Relaxed structures: P-3m1 SnS2(0001) on P-3m1 Ge2Sb2Te5(0001)

4 cells of SnS2(0001) on 3 of Ge2Sb2Te5(0001), with [2-1-10] along [1-100]; the film is strained by +0.3% and +0.3% in the plane and +0.0% along its normal. The learned potential PET-MAD placed the film on the substrate, for up to three pairs of terminations. DFT then relaxed up to 6 Å on each side of the interface, with the rest of the substrate held and the rest of the film rigid, and the same atoms of each slab alone.

The interface (12 Ge, 32 S, 12 Sb, 16 Sn and 30 Te atoms), relaxed in r2SCAN+rVV10:
102
Lattice="0 7.3495 0 -6.3649 -3.6748 0 0 0 69.12" pbc="T T F"
Te -4.24 -2.448 6.808
Te -6.362 1.227 6.808
Te -2.118 1.227 6.808
Sb -6.359 -3.671 8.513
Sb -4.238 0.004 8.513
Sb -2.116 3.679 8.513
Te -6.363 -1.223 10.529
Te -2.12 -1.223 10.529
Te -4.241 2.452 10.529
Ge -4.243 -2.45 12.189
Ge -2.122 1.225 12.189
Ge 0 4.9 12.189
Te -4.243 0 13.908
Te 0 0 13.908
Te -2.122 3.675 13.908
Ge -2.122 -1.225 15.627
Ge -4.243 2.45 15.627
Ge 0 2.45 15.627
Te -4.243 -2.45 17.286
Te -2.122 1.225 17.286
Te 0 4.9 17.286
Sb -4.243 0 19.315
Sb 0 0 19.315
Sb -2.122 3.675 19.315
Te -2.122 -1.225 21.018
Te -4.243 2.45 21.018
Te 0 2.45 21.018
Te -4.243 -2.45 24.128
Te -2.122 1.225 24.128
Te 0 4.9 24.128
Sb -4.243 0 25.831
Sb 0 0 25.831
Sb -2.122 3.675 25.831
Te -2.122 -1.225 27.86
Te -4.243 2.45 27.86
Te 0 2.45 27.86
Ge -4.243 -2.45 29.519
Ge -2.122 1.225 29.519
Ge 0 4.9 29.519
Te -4.243 0 31.238
Te 0 0 31.238
Te -2.122 3.675 31.238
Ge -2.122 -1.225 32.957
Ge -4.243 2.45 32.957
Ge 0 2.45 32.957
Te -2.108 1.234 34.609
Te -4.245 4.884 34.609
Te -0.015 4.908 34.611
Sb -4.244 0.001 36.622
Sb -0.002 -0.001 36.635
Sb -2.123 3.676 36.64
Te -6.33 -1.203 38.324
Te -2.155 -1.206 38.331
Te -4.245 2.41 38.327
S -4.152 -0.017 41.663
S -0.992 1.809 41.684
S -4.145 3.685 41.683
S -0.949 5.48 41.68
Sn -5.215 -1.852 43.143
Sn -2.031 -0.023 43.142
Sn -5.207 1.821 43.14
Sn -2.029 3.657 43.157
S -6.268 -0.026 44.603
S -3.1 1.817 44.602
S -6.273 3.655 44.598
S -3.088 5.501 44.603
S -4.151 -0.02 47.61
S -0.968 1.818 47.61
S -4.151 3.655 47.61
S -0.968 5.493 47.61
Sn -5.213 -1.857 49.071
Sn -2.03 -0.02 49.071
Sn -5.213 1.818 49.071
Sn -2.03 3.655 49.071
S -6.275 -0.02 50.53
S -3.092 1.818 50.53
S -6.275 3.655 50.53
S -3.092 5.493 50.53
S -4.151 -0.02 53.535
S -0.968 1.818 53.535
S -4.151 3.655 53.535
S -0.968 5.493 53.535
Sn -5.213 -1.857 54.996
Sn -2.03 -0.02 54.996
Sn -5.213 1.818 54.996
Sn -2.03 3.655 54.996
S -6.275 -0.02 56.456
S -3.092 1.818 56.456
S -6.275 3.655 56.456
S -3.092 5.493 56.456
S -4.152 -0.017 59.453
S -0.97 1.82 59.453
S -4.152 3.658 59.453
S -0.97 5.495 59.453
Sn -5.212 -1.854 60.913
Sn -2.03 -0.017 60.913
Sn -5.212 1.82 60.913
Sn -2.03 3.658 60.913
S -6.274 -0.018 62.372
S -3.091 1.82 62.372
S -6.274 3.657 62.372
S -3.091 5.495 62.372

The strained slab of P-3m1 SnS2(0001) alone (32 S and 16 Sn atoms), relaxed in r2SCAN+rVV10:
48
Lattice="0 7.3495 0 -6.3649 -3.6748 0 0 0 34.56" pbc="T T F"
S -4.15 -0.019 6.942
S -0.967 1.819 6.943
S -4.149 3.655 6.942
S -0.968 5.493 6.943
Sn -5.209 -1.857 8.403
Sn -2.027 -0.018 8.403
Sn -5.209 1.819 8.403
Sn -2.027 3.656 8.403
S -6.271 -0.02 9.862
S -3.089 1.818 9.862
S -6.271 3.655 9.862
S -3.089 5.493 9.863
S -4.152 -0.026 12.856
S -0.969 1.812 12.856
S -4.152 3.649 12.856
S -0.969 5.487 12.856
Sn -5.214 -1.863 14.316
Sn -2.032 -0.026 14.316
Sn -5.214 1.812 14.316
Sn -2.032 3.649 14.316
S -6.276 -0.026 15.776
S -3.093 1.812 15.776
S -6.276 3.649 15.776
S -3.093 5.487 15.776
S -4.152 -0.026 18.781
S -0.969 1.812 18.781
S -4.152 3.649 18.781
S -0.969 5.487 18.781
Sn -5.214 -1.863 20.242
Sn -2.032 -0.026 20.242
Sn -5.214 1.812 20.242
Sn -2.032 3.649 20.242
S -6.276 -0.026 21.701
S -3.093 1.812 21.701
S -6.276 3.649 21.701
S -3.093 5.487 21.701
S -4.153 -0.023 24.699
S -0.971 1.814 24.699
S -4.153 3.652 24.699
S -0.971 5.489 24.699
Sn -5.213 -1.86 26.159
Sn -2.031 -0.023 26.159
Sn -5.213 1.814 26.159
Sn -2.031 3.652 26.159
S -6.275 -0.024 27.618
S -3.093 1.814 27.618
S -6.275 3.651 27.618
S -3.093 5.489 27.618
